Relaxed surfaces of Ir4ZnGa3 (P4/mmm)

Miller indices refer to the conventional cell with roughly a = 4.3 Å, c = 6.1 Å. A slab's termination, or an adsorbate's site, needn't be the most stable one. Unless it was free, the lattice is the bulk crystal's, which may come from another functional.

A (112) slab (12 Ga, 16 Ir and 4 Zn atoms), relaxed in RPBE:
32
Lattice="6.1234 0 0 0 8.6661 0 0 0 20.843" pbc="T T F"
Zn 0 4.394 6.947
Ga 0 8.623 6.944
Ga 3.062 0.074 7.018
Ga 3.062 4.271 7.032
Ir 1.468 2.147 7.279
Ir 4.656 2.147 7.279
Ir 1.584 6.542 7.294
Ir 4.539 6.542 7.294
Zn 3.062 2.183 9.321
Ga 0 6.526 9.325
Ir 1.537 0.004 9.382
Ir 4.587 0.004 9.382
Ga 0 2.162 9.354
Ir 1.525 4.354 9.379
Ir 4.599 4.354 9.379
Ga 3.062 6.508 9.36
Zn 0 0.005 11.522
Ga 3.062 0.026 11.489
Ir 1.525 2.184 11.461
Ir 4.599 2.184 11.461
Ga 0 4.346 11.483
Ga 3.062 4.329 11.518
Ir 1.537 6.501 11.465
Ir 4.586 6.501 11.465
Ir 1.478 4.313 13.549
Ir 4.646 4.313 13.549
Ir 1.594 0.042 13.564
Ir 4.53 0.042 13.564
Ga 0 2.114 13.825
Ga 0 6.583 13.811
Ga 3.062 2.232 13.899
Zn 3.062 6.46 13.896

A (112) slab with CO added as an adsorbate (1 C, 12 Ga, 16 Ir, 1 O and 4 Zn atoms), relaxed in RPBE with the first 16 atoms held:
34
Lattice="6.1234 0 0 0 8.6661 0 0 0 20.843" pbc="T T F"
Zn 0 4.394 5.697
Ga 0 8.623 5.694
Ga 3.062 0.074 5.768
Ga 3.062 4.271 5.782
Ir 1.468 2.147 6.029
Ir 4.656 2.147 6.029
Ir 1.584 6.542 6.044
Ir 4.539 6.542 6.044
Ir 1.537 0.004 8.132
Ir 4.587 0.004 8.132
Ga 0 2.162 8.104
Zn 3.062 2.183 8.071
Ir 1.525 4.354 8.129
Ir 4.599 4.354 8.129
Ga 0 6.526 8.075
Ga 3.062 6.508 8.11
Ir 4.588 2.123 10.242
Ir 1.519 2.175 10.209
Ga 3.069 4.321 10.234
Ga 6.119 4.341 10.223
Ir 1.537 6.509 10.213
Ir 4.577 6.541 10.233
Ga 3.069 0.019 10.272
Zn 6.107 8.665 10.289
Ir 1.568 0.06 12.312
Ir 1.516 4.333 12.279
Ir 4.624 4.328 12.265
Ga 0.022 2.204 12.541
Ga 0.025 6.514 12.511
Ir 4.6 0.073 12.599
Ga 3.061 2.248 12.587
Zn 3.066 6.48 12.603
C 4.569 8.61 14.451
O 4.551 8.558 15.614

A (112) slab with CO added as an adsorbate (1 C, 12 Ga, 16 Ir, 1 O and 4 Zn atoms), relaxed in RPBE with the first 16 atoms held:
34
Lattice="6.1234 0 0 0 8.6661 0 0 0 20.843" pbc="T T F"
Zn 0 4.394 5.697
Ga 0 8.623 5.694
Ga 3.062 0.074 5.768
Ga 3.062 4.271 5.782
Ir 1.468 2.147 6.029
Ir 4.656 2.147 6.029
Ir 1.584 6.542 6.044
Ir 4.539 6.542 6.044
Ir 1.537 0.004 8.132
Ir 4.587 0.004 8.132
Ga 0 2.162 8.104
Zn 3.062 2.183 8.071
Ir 1.525 4.354 8.129
Ir 4.599 4.354 8.129
Ga 0 6.526 8.075
Ga 3.062 6.508 8.11
Ir 1.529 2.154 10.223
Ir 4.593 2.155 10.223
Ga 0 4.339 10.189
Ir 1.541 6.516 10.222
Ir 4.582 6.515 10.222
Ga 3.062 0.017 10.263
Ga 3.061 4.328 10.262
Zn 0 8.664 10.305
Ir 1.4 4.317 12.277
Ir 4.722 4.316 12.277
Ir 1.655 0.04 12.447
Ir 4.468 0.039 12.447
Ga 3.061 2.373 12.517
Ga 6.123 2.08 12.644
Zn 3.061 6.317 12.564
Ga 0 6.616 12.613
C 3.059 8.565 13.96
O 3.059 8.505 15.147
